Relaxed structures from a DFT study of Y on Se's site in free-standing monolayer 2H-MoSe2

They can include metastable forms and reference structures, such as a clean host or a free molecule. Learned potentials proposed many of the starting structures, and made any amorphous part.

A slab (Mo36Se71Y, net moment 1 μB), relaxed in HSE06:
108
Lattice="19.6876 0 0 -9.8438 17.05 0 0 0 19" pbc="T T F"
Se 0.003 1.896 7.545
Se 3.352 1.864 7.627
Se 16.35 1.873 7.634
Se 1.648 4.801 7.635
Se 8.167 16.074 7.64
Se 6.579 1.899 7.743
Se 13.112 1.898 7.743
Se 4.939 4.745 7.73
Se 14.762 4.739 7.746
Se -1.644 4.758 7.665
Se -0.005 7.595 7.729
Se 3.294 7.584 7.745
Se 3.27 13.248 7.748
Se 6.563 13.252 7.745
Se 9.846 13.261 7.75
Se -8.186 16.091 7.663
Se -4.902 16.085 7.726
Se 1.624 16.096 7.747
Se 4.884 16.08 7.711
Se 9.845 1.896 7.761
Se 8.214 4.74 7.763
Se 11.486 4.739 7.768
Se -3.29 7.568 7.758
Se 6.572 7.584 7.764
Se 9.849 7.582 7.776
Se 13.124 7.579 7.774
Se -4.929 10.415 7.775
Se -1.65 10.417 7.76
Se 1.639 10.419 7.753
Se 4.926 10.419 7.762
Se 8.208 10.421 7.769
Se 11.485 10.42 7.775
Se -6.573 13.258 7.758
Se -3.284 13.25 7.759
Se -0.008 13.253 7.757
Se -1.638 16.097 7.751
Mo 19.647 0.053 9.217
Mo 1.662 2.836 9.178
Mo 18.052 2.773 9.21
Mo 3.279 0.019 9.323
Mo 16.396 0.001 9.313
Mo 0.009 5.664 9.327
Mo 6.559 0 9.389
Mo 4.908 2.846 9.362
Mo 8.204 2.842 9.409
Mo 11.488 2.84 9.411
Mo 14.785 2.832 9.37
Mo 3.281 5.663 9.364
Mo 6.565 5.683 9.405
Mo 9.848 5.684 9.422
Mo 13.131 5.678 9.416
Mo 16.421 5.651 9.383
Mo -1.642 8.513 9.399
Mo 1.64 8.516 9.391
Mo 4.924 8.523 9.41
Mo 8.206 8.529 9.422
Mo 11.487 8.527 9.428
Mo 14.769 8.516 9.422
Mo -6.568 11.375 9.423
Mo -3.284 11.363 9.417
Mo -0.004 11.359 9.408
Mo 3.278 11.362 9.407
Mo 6.564 11.373 9.412
Mo 9.843 11.378 9.417
Mo -8.219 14.241 9.383
Mo -4.929 14.211 9.398
Mo -1.646 14.206 9.407
Mo 1.636 14.204 9.402
Mo 4.917 14.205 9.385
Mo 8.206 14.235 9.373
Mo -0.004 17.047 9.406
Mo 3.275 17.045 9.384
Se 3.184 1.895 10.973
Se 6.534 1.898 11.034
Se 13.154 1.887 11.037
Se 16.506 1.863 10.976
Se -1.571 4.611 10.982
Se 1.598 4.642 10.974
Se 4.908 4.724 11.027
Se 14.789 4.709 11.039
Se -3.264 7.539 11.049
Se 0.003 7.533 11.017
Se 3.272 7.547 11.035
Se 3.284 13.263 11.048
Se 6.573 13.292 11.039
Se 9.836 13.3 11.04
Se -4.954 16.124 11.015
Se 1.645 16.101 11.048
Se 4.94 16.114 11.007
Se -8.267 16.232 10.979
Se 8.228 16.215 10.974
Se 9.844 1.89 11.058
Se 8.199 4.733 11.063
Se 11.492 4.728 11.067
Se 6.559 7.574 11.063
Se 9.844 7.578 11.075
Se 13.132 7.569 11.073
Se -4.923 10.418 11.069
Se -1.64 10.404 11.058
Se 1.638 10.404 11.053
Se 4.92 10.421 11.059
Se 8.202 10.432 11.068
Se 11.481 10.431 11.074
Se -6.585 13.296 11.05
Se -3.291 13.266 11.057
Se -0.003 13.257 11.054
Se -1.652 16.105 11.052
Y 0.131 2.038 11.455

A slab (Mo36Se71Y, charge -1), relaxed in HSE06:
108
Lattice="19.6876 0 0 -9.8438 17.05 0 0 0 19" pbc="T T F"
Se 0.002 1.896 7.596
Se 3.339 1.863 7.67
Se 16.353 1.865 7.669
Se -1.64 4.801 7.67
Se 1.643 4.801 7.67
Se -8.147 16.071 7.67
Se 4.892 16.086 7.748
Se 8.15 16.071 7.668
Se 6.574 1.898 7.776
Se 9.845 1.896 7.794
Se 13.117 1.898 7.774
Se 4.926 4.739 7.768
Se 8.206 4.737 7.795
Se 11.484 4.737 7.795
Se 14.764 4.739 7.767
Se -3.287 7.586 7.776
Se 0.001 7.615 7.751
Se 3.29 7.586 7.776
Se 6.565 7.58 7.795
Se 9.846 7.579 7.802
Se 13.126 7.58 7.795
Se -4.921 10.42 7.795
Se -1.642 10.43 7.783
Se 1.644 10.43 7.783
Se 4.924 10.42 7.794
Se 8.204 10.418 7.795
Se 11.487 10.418 7.795
Se -6.558 13.252 7.776
Se -3.272 13.255 7.783
Se 0.001 13.262 7.788
Se 3.275 13.255 7.782
Se 6.561 13.252 7.774
Se 9.846 13.258 7.767
Se -4.889 16.085 7.751
Se -1.63 16.1 7.783
Se 1.632 16.1 7.782
Mo -1.642 2.846 9.227
Mo 1.647 2.844 9.226
Mo -9.842 17.047 9.227
Mo 0 5.691 9.35
Mo -6.556 17.047 9.35
Mo 6.559 17.047 9.348
Mo 9.845 -0.001 9.439
Mo 4.904 2.836 9.397
Mo 8.201 2.84 9.441
Mo 11.49 2.84 9.44
Mo 14.786 2.836 9.395
Mo -3.265 5.671 9.397
Mo 3.268 5.671 9.397
Mo 6.558 5.68 9.437
Mo 9.845 5.683 9.448
Mo 13.133 5.681 9.436
Mo -4.917 8.524 9.441
Mo -1.639 8.53 9.421
Mo 1.641 8.53 9.42
Mo 4.92 8.524 9.441
Mo 8.204 8.526 9.448
Mo 11.487 8.527 9.449
Mo -6.561 11.372 9.441
Mo -3.278 11.368 9.44
Mo 0.001 11.368 9.437
Mo 3.281 11.369 9.439
Mo 6.564 11.372 9.44
Mo 9.845 11.374 9.436
Mo -8.206 14.228 9.397
Mo -4.917 14.208 9.421
Mo -1.639 14.209 9.437
Mo 1.641 14.209 9.436
Mo 4.92 14.208 9.418
Mo 8.209 14.229 9.395
Mo -3.277 17.048 9.42
Mo 3.28 17.048 9.418
Se 3.172 1.886 11.001
Se 16.519 1.885 10.998
Se -1.577 4.646 11.001
Se 1.578 4.646 11
Se 0.002 7.549 11.043
Se -4.946 16.118 11.043
Se 4.949 16.118 11.04
Se -8.249 16.204 11.001
Se 8.252 16.205 10.998
Se 6.532 1.894 11.068
Se 9.846 1.893 11.089
Se 13.16 1.894 11.066
Se 4.894 4.72 11.057
Se 8.195 4.733 11.091
Se 11.496 4.732 11.091
Se 14.796 4.719 11.056
Se -3.263 7.551 11.068
Se 3.265 7.551 11.068
Se 6.555 7.573 11.091
Se 9.845 7.579 11.098
Se 13.135 7.572 11.092
Se -4.919 10.421 11.09
Se -1.637 10.413 11.084
Se 1.641 10.413 11.083
Se 4.922 10.422 11.089
Se 8.205 10.431 11.091
Se 11.485 10.431 11.092
Se -6.577 13.291 11.068
Se -3.286 13.267 11.084
Se 0.002 13.262 11.086
Se 3.289 13.268 11.082
Se 6.579 13.291 11.066
Se 9.844 13.296 11.056
Se -1.646 16.106 11.084
Se 1.65 16.106 11.082
Y 0.007 1.898 11.404

A slab (Mo36Se71Y, charge +2, net moment 1 μB), relaxed in rev-vdW-DF2:
108
Lattice="19.8217 0 0 -9.9108 17.1661 0 0 0 19" pbc="T T F"
Se 0 1.915 7.428
Se 3.346 1.912 7.556
Se 16.475 1.911 7.554
Se -1.666 4.789 7.592
Se 1.665 4.787 7.594
Se -8.272 16.198 7.584
Se 8.273 16.199 7.584
Se 6.616 1.921 7.674
Se 9.911 1.916 7.691
Se 13.206 1.921 7.674
Se 4.968 4.778 7.675
Se 8.264 4.776 7.695
Se 11.557 4.776 7.695
Se 14.853 4.778 7.673
Se -3.318 7.625 7.683
Se 0 7.629 7.67
Se 3.318 7.623 7.684
Se 6.615 7.632 7.699
Se 9.911 7.633 7.704
Se 13.206 7.633 7.699
Se -4.965 10.487 7.697
Se -1.657 10.483 7.685
Se 1.657 10.482 7.686
Se 4.965 10.486 7.697
Se 8.263 10.488 7.698
Se 11.559 10.488 7.698
Se -6.619 13.345 7.676
Se -3.306 13.342 7.679
Se 0 13.345 7.684
Se 3.307 13.342 7.679
Se 6.619 13.345 7.676
Se 9.911 13.344 7.676
Se -4.948 16.204 7.654
Se -1.649 16.214 7.675
Se 1.649 16.214 7.675
Se 4.948 16.205 7.654
Mo 18.199 2.79 9.148
Mo 0.001 0.116 9.176
Mo 1.621 2.787 9.152
Mo 3.257 0.035 9.268
Mo 6.599 0.01 9.338
Mo 13.224 0.01 9.338
Mo 16.566 0.035 9.268
Mo 4.921 2.857 9.328
Mo 14.901 2.858 9.328
Mo -0.001 5.673 9.292
Mo 3.298 5.692 9.337
Mo 16.523 5.693 9.335
Mo -8.274 14.342 9.331
Mo -4.969 14.307 9.341
Mo 4.97 14.308 9.341
Mo 8.274 14.342 9.331
Mo 9.911 0.002 9.355
Mo 8.253 2.867 9.365
Mo 11.569 2.867 9.365
Mo 6.608 5.72 9.369
Mo 9.911 5.725 9.377
Mo 13.213 5.721 9.368
Mo -1.655 8.563 9.352
Mo 1.655 8.562 9.353
Mo 4.958 8.575 9.372
Mo 8.261 8.586 9.379
Mo 11.561 8.586 9.379
Mo 14.863 8.576 9.371
Mo -3.307 11.44 9.362
Mo 0 11.433 9.357
Mo 3.307 11.44 9.362
Mo 6.617 11.453 9.369
Mo 9.911 11.451 9.369
Mo 13.204 11.453 9.369
Mo -1.658 14.306 9.351
Mo 1.658 14.306 9.351
Se 3.183 1.892 10.966
Se 6.575 1.908 11.016
Se 9.911 1.905 11.033
Se 13.248 1.909 11.015
Se 16.641 1.893 10.965
Se -1.606 4.66 10.971
Se 1.603 4.656 10.971
Se 4.944 4.751 11.018
Se 8.256 4.765 11.048
Se 11.565 4.766 11.047
Se 14.877 4.752 11.017
Se -3.297 7.599 11.025
Se 0 7.576 10.999
Se 3.297 7.598 11.026
Se 6.606 7.626 11.05
Se 13.216 7.626 11.049
Se -4.959 10.494 11.039
Se -1.652 10.475 11.03
Se 1.652 10.475 11.03
Se 4.959 10.494 11.039
Se 8.261 10.501 11.049
Se 11.56 10.501 11.049
Se -6.627 13.386 11.021
Se -3.315 13.36 11.024
Se 0 13.351 11.023
Se 3.315 13.36 11.024
Se 6.628 13.386 11.021
Se 9.911 13.383 11.017
Se -5.004 16.24 10.977
Se -1.665 16.217 11.021
Se 1.666 16.218 11.021
Se 5.005 16.24 10.977
Se -8.321 16.338 10.95
Se 8.323 16.338 10.95
Se 9.911 7.632 11.055
Y -0.013 2.263 11.572

A slab (Mo36Se71Y, charge +1, net moment 2 μB), relaxed in rev-vdW-DF2:
108
Lattice="19.8217 0 0 -9.9108 17.1661 0 0 0 19" pbc="T T F"
Se 0 1.907 7.479
Se 3.339 1.903 7.609
Se 16.483 1.903 7.609
Se -1.666 4.801 7.609
Se 1.666 4.801 7.609
Se -8.238 16.184 7.609
Se 8.238 16.184 7.609
Se 6.613 1.918 7.72
Se 9.911 1.915 7.74
Se 13.209 1.918 7.72
Se 4.965 4.774 7.714
Se 8.262 4.772 7.743
Se 11.559 4.772 7.742
Se 14.857 4.774 7.714
Se -3.316 7.629 7.72
Se 0 7.647 7.696
Se 3.316 7.629 7.72
Se 6.613 7.63 7.743
Se 13.209 7.63 7.743
Se -4.962 10.487 7.74
Se -1.657 10.493 7.725
Se 1.656 10.493 7.725
Se 4.962 10.487 7.74
Se 8.261 10.485 7.743
Se 11.561 10.485 7.743
Se -6.614 13.341 7.721
Se -3.304 13.346 7.725
Se 3.303 13.346 7.725
Se 6.614 13.341 7.72
Se 9.911 13.34 7.714
Se 0 13.351 7.73
Se -4.94 16.203 7.696
Se -1.647 16.215 7.725
Se 1.647 16.215 7.725
Se 4.939 16.203 7.696
Se 9.911 7.629 7.75
Mo 0 0.056 9.189
Mo -1.603 2.833 9.188
Mo 1.604 2.833 9.188
Mo 3.272 0.018 9.311
Mo 16.549 0.018 9.31
Mo 0 5.686 9.31
Mo 6.599 0.007 9.386
Mo 9.911 0.002 9.405
Mo 13.223 0.007 9.385
Mo 4.922 2.859 9.367
Mo 8.251 2.864 9.411
Mo 11.57 2.864 9.411
Mo 14.899 2.859 9.367
Mo -3.285 5.694 9.367
Mo 3.285 5.694 9.367
Mo 6.602 5.719 9.41
Mo 9.911 5.722 9.422
Mo 13.219 5.719 9.41
Mo -1.654 8.572 9.385
Mo 1.653 8.572 9.385
Mo 4.954 8.575 9.411
Mo 8.259 8.583 9.422
Mo 11.562 8.583 9.422
Mo 14.867 8.575 9.412
Mo -3.306 11.443 9.405
Mo 0 11.439 9.399
Mo 3.306 11.443 9.404
Mo 6.613 11.449 9.411
Mo 9.911 11.449 9.411
Mo 13.208 11.449 9.412
Mo -8.274 14.335 9.368
Mo -4.966 14.309 9.386
Mo -1.657 14.308 9.399
Mo 1.656 14.308 9.399
Mo 4.965 14.309 9.385
Mo 8.274 14.335 9.367
Se 3.172 1.901 10.993
Se 16.65 1.901 10.992
Se -1.58 4.657 10.992
Se 1.58 4.658 10.992
Se 0 7.579 11.025
Se -4.999 16.238 11.026
Se 4.999 16.238 11.025
Se -8.319 16.33 10.993
Se 8.319 16.33 10.992
Se 6.568 1.91 11.06
Se 9.911 1.906 11.081
Se 13.253 1.91 11.059
Se 4.928 4.753 11.054
Se 8.251 4.765 11.09
Se 11.571 4.765 11.09
Se 14.893 4.753 11.054
Se -3.287 7.594 11.06
Se 3.286 7.595 11.059
Se 6.6 7.624 11.09
Se 9.911 7.629 11.097
Se 13.221 7.624 11.09
Se -4.955 10.491 11.081
Se -1.65 10.476 11.069
Se 1.65 10.476 11.069
Se 4.954 10.491 11.08
Se 8.26 10.499 11.09
Se 11.561 10.499 11.09
Se -6.629 13.383 11.06
Se -3.315 13.36 11.069
Se 0 13.351 11.069
Se 3.315 13.36 11.069
Se 6.628 13.384 11.059
Se 9.91 13.382 11.054
Se -1.665 16.218 11.069
Se 1.665 16.218 11.069
Y 0.002 1.908 11.521

A slab (Mo36Se71Y, net moment 1 μB), relaxed in rev-vdW-DF2:
108
Lattice="19.8217 0 0 -9.9108 17.1661 0 0 0 19" pbc="T T F"
Se 0.005 1.911 7.531
Se 3.364 1.884 7.617
Se 16.473 1.892 7.62
Se 1.661 4.83 7.62
Se 8.225 16.183 7.621
Se 6.62 1.913 7.727
Se 9.913 1.911 7.745
Se 13.206 1.912 7.727
Se -1.651 4.784 7.653
Se 4.969 4.777 7.714
Se 8.269 4.773 7.746
Se 14.869 4.77 7.732
Se -3.309 7.621 7.742
Se -0.004 7.647 7.714
Se 3.315 7.637 7.728
Se 6.616 7.636 7.746
Se -1.66 10.49 7.744
Se 1.65 10.493 7.736
Se 4.959 10.491 7.745
Se -3.307 13.344 7.744
Se -0.007 13.347 7.741
Se 3.294 13.341 7.731
Se 6.608 13.342 7.727
Se -6.617 13.352 7.742
Se 9.914 13.354 7.732
Se -8.246 16.206 7.652
Se -4.941 16.2 7.713
Se -1.65 16.21 7.736
Se 1.638 16.209 7.731
Se 4.924 16.195 7.698
Se 11.567 4.772 7.75
Se 9.918 7.634 7.757
Se 13.217 7.63 7.757
Se -4.961 10.487 7.759
Se 8.264 10.493 7.75
Se 11.564 10.493 7.757
Mo 19.77 0.054 9.229
Mo 18.187 2.789 9.228
Mo 1.663 2.864 9.194
Mo 3.295 0.024 9.334
Mo 16.523 0.004 9.32
Mo 0.015 5.702 9.335
Mo 6.603 0.003 9.397
Mo 9.908 -0.001 9.412
Mo 13.211 -0.001 9.391
Mo 14.892 2.847 9.378
Mo 4.937 2.865 9.37
Mo 8.258 2.863 9.415
Mo 11.57 2.86 9.417
Mo -3.281 5.691 9.39
Mo 3.298 5.703 9.371
Mo 6.608 5.722 9.411
Mo 9.916 5.723 9.426
Mo 13.224 5.716 9.422
Mo -4.95 8.574 9.429
Mo -1.652 8.573 9.406
Mo 1.652 8.577 9.398
Mo 4.957 8.581 9.415
Mo 8.262 8.587 9.426
Mo 11.567 8.586 9.432
Mo -3.306 11.443 9.423
Mo -0.002 11.439 9.414
Mo 3.301 11.442 9.412
Mo -6.612 11.454 9.428
Mo 6.61 11.451 9.417
Mo 9.91 11.456 9.421
Mo -8.274 14.342 9.39
Mo -4.963 14.31 9.406
Mo -1.657 14.306 9.414
Mo 1.649 14.303 9.408
Mo 4.953 14.303 9.391
Mo 8.26 14.335 9.378
Se 3.204 1.913 11.009
Se 16.623 1.877 11.012
Se -1.577 4.643 11.014
Se 1.608 4.678 11.01
Se 0.004 7.586 11.047
Se -4.99 16.238 11.046
Se 4.98 16.227 11.034
Se -8.329 16.343 11.013
Se 8.286 16.32 11.011
Se 6.577 1.913 11.065
Se 9.912 1.905 11.086
Se 13.246 1.901 11.068
Se 14.895 4.742 11.068
Se 4.939 4.758 11.057
Se 8.254 4.767 11.09
Se 11.572 4.762 11.095
Se -3.284 7.591 11.08
Se 3.294 7.6 11.065
Se 6.603 7.626 11.09
Se 9.912 7.63 11.101
Se 13.223 7.621 11.101
Se -4.956 10.491 11.097
Se -1.65 10.478 11.088
Se 1.651 10.477 11.082
Se 4.954 10.493 11.086
Se 8.258 10.503 11.095
Se 11.559 10.503 11.101
Se -6.63 13.389 11.08
Se -3.314 13.36 11.087
Se -0.001 13.351 11.082
Se 3.308 13.356 11.077
Se 6.618 13.383 11.068
Se 9.903 13.391 11.067
Se -1.663 16.218 11.081
Se 1.658 16.214 11.077
Y 0.137 1.998 11.469

A slab (Mo36Se71Y, charge -1), relaxed in rev-vdW-DF2:
108
Lattice="19.8217 0 0 -9.9108 17.1661 0 0 0 19" pbc="T T F"
Se 0 1.907 7.575
Se 3.351 1.88 7.646
Se 16.474 1.881 7.646
Se -1.652 4.821 7.645
Se 1.651 4.82 7.647
Se -8.213 16.187 7.647
Se 8.213 16.186 7.645
Se 6.614 1.91 7.746
Se 13.209 1.91 7.744
Se 4.954 4.767 7.739
Se 14.868 4.768 7.738
Se -3.309 7.634 7.745
Se 3.309 7.633 7.745
Se 0 7.659 7.722
Se -1.654 10.499 7.75
Se 1.654 10.499 7.75
Se -6.606 13.345 7.745
Se 3.297 13.345 7.749
Se 6.606 13.345 7.745
Se 9.911 13.353 7.739
Se -4.93 16.198 7.723
Se -1.643 16.21 7.75
Se 1.643 16.21 7.75
Se 4.93 16.198 7.722
Se 9.911 1.909 7.763
Se 8.259 4.768 7.763
Se 11.563 4.768 7.763
Se 6.607 7.629 7.763
Se 9.911 7.629 7.768
Se 13.215 7.63 7.763
Se -4.956 10.49 7.763
Se 4.956 10.49 7.763
Se 8.259 10.491 7.763
Se 11.563 10.491 7.763
Se -3.298 13.345 7.75
Se 0 13.351 7.754
Mo -0.002 0.006 9.236
Mo -1.645 2.86 9.236
Mo 1.648 2.856 9.236
Mo 3.303 0.001 9.347
Mo 16.52 0 9.346
Mo -0.002 5.721 9.346
Mo 4.931 2.851 9.392
Mo 8.254 2.858 9.432
Mo 11.569 2.858 9.431
Mo 14.891 2.851 9.391
Mo -3.283 5.706 9.391
Mo 3.283 5.706 9.391
Mo 6.599 5.717 9.428
Mo 9.911 5.72 9.437
Mo 13.223 5.718 9.427
Mo -4.95 8.58 9.431
Mo -1.651 8.587 9.411
Mo 1.651 8.586 9.411
Mo 4.95 8.579 9.432
Mo 8.257 8.584 9.438
Mo 11.565 8.584 9.437
Mo -3.301 11.446 9.429
Mo 0 11.444 9.425
Mo 3.301 11.446 9.429
Mo -6.608 11.45 9.432
Mo 6.608 11.45 9.432
Mo 9.911 11.453 9.428
Mo -8.263 14.331 9.392
Mo -4.952 14.304 9.412
Mo -1.652 14.305 9.425
Mo 1.652 14.305 9.425
Mo 4.952 14.304 9.411
Mo 8.263 14.331 9.391
Mo -3.301 17.164 9.412
Mo 0 17.163 9.429
Mo 3.301 17.164 9.411
Se 3.193 1.898 11.028
Se 16.631 1.898 11.025
Se -1.588 4.677 11.027
Se 1.587 4.676 11.025
Se -8.307 16.314 11.027
Se 8.306 16.314 11.026
Se 6.574 1.905 11.083
Se 9.911 1.904 11.101
Se 13.249 1.905 11.083
Se 4.924 4.751 11.072
Se 8.249 4.764 11.104
Se 11.573 4.764 11.103
Se 14.897 4.75 11.072
Se -3.285 7.601 11.083
Se 0 7.598 11.056
Se 3.285 7.601 11.083
Se 6.598 7.623 11.104
Se 9.911 7.629 11.108
Se 13.224 7.623 11.103
Se -4.953 10.492 11.101
Se -1.649 10.483 11.096
Se 1.65 10.483 11.096
Se 4.953 10.492 11.101
Se 8.26 10.501 11.104
Se 11.562 10.501 11.104
Se -6.622 13.382 11.083
Se -3.309 13.357 11.096
Se 0 13.351 11.096
Se 3.309 13.357 11.096
Se 6.622 13.381 11.083
Se 9.911 13.387 11.072
Se -4.982 16.228 11.057
Se -1.659 16.214 11.096
Se 1.66 16.214 11.096
Se 4.982 16.228 11.056
Y 0.003 1.907 11.425
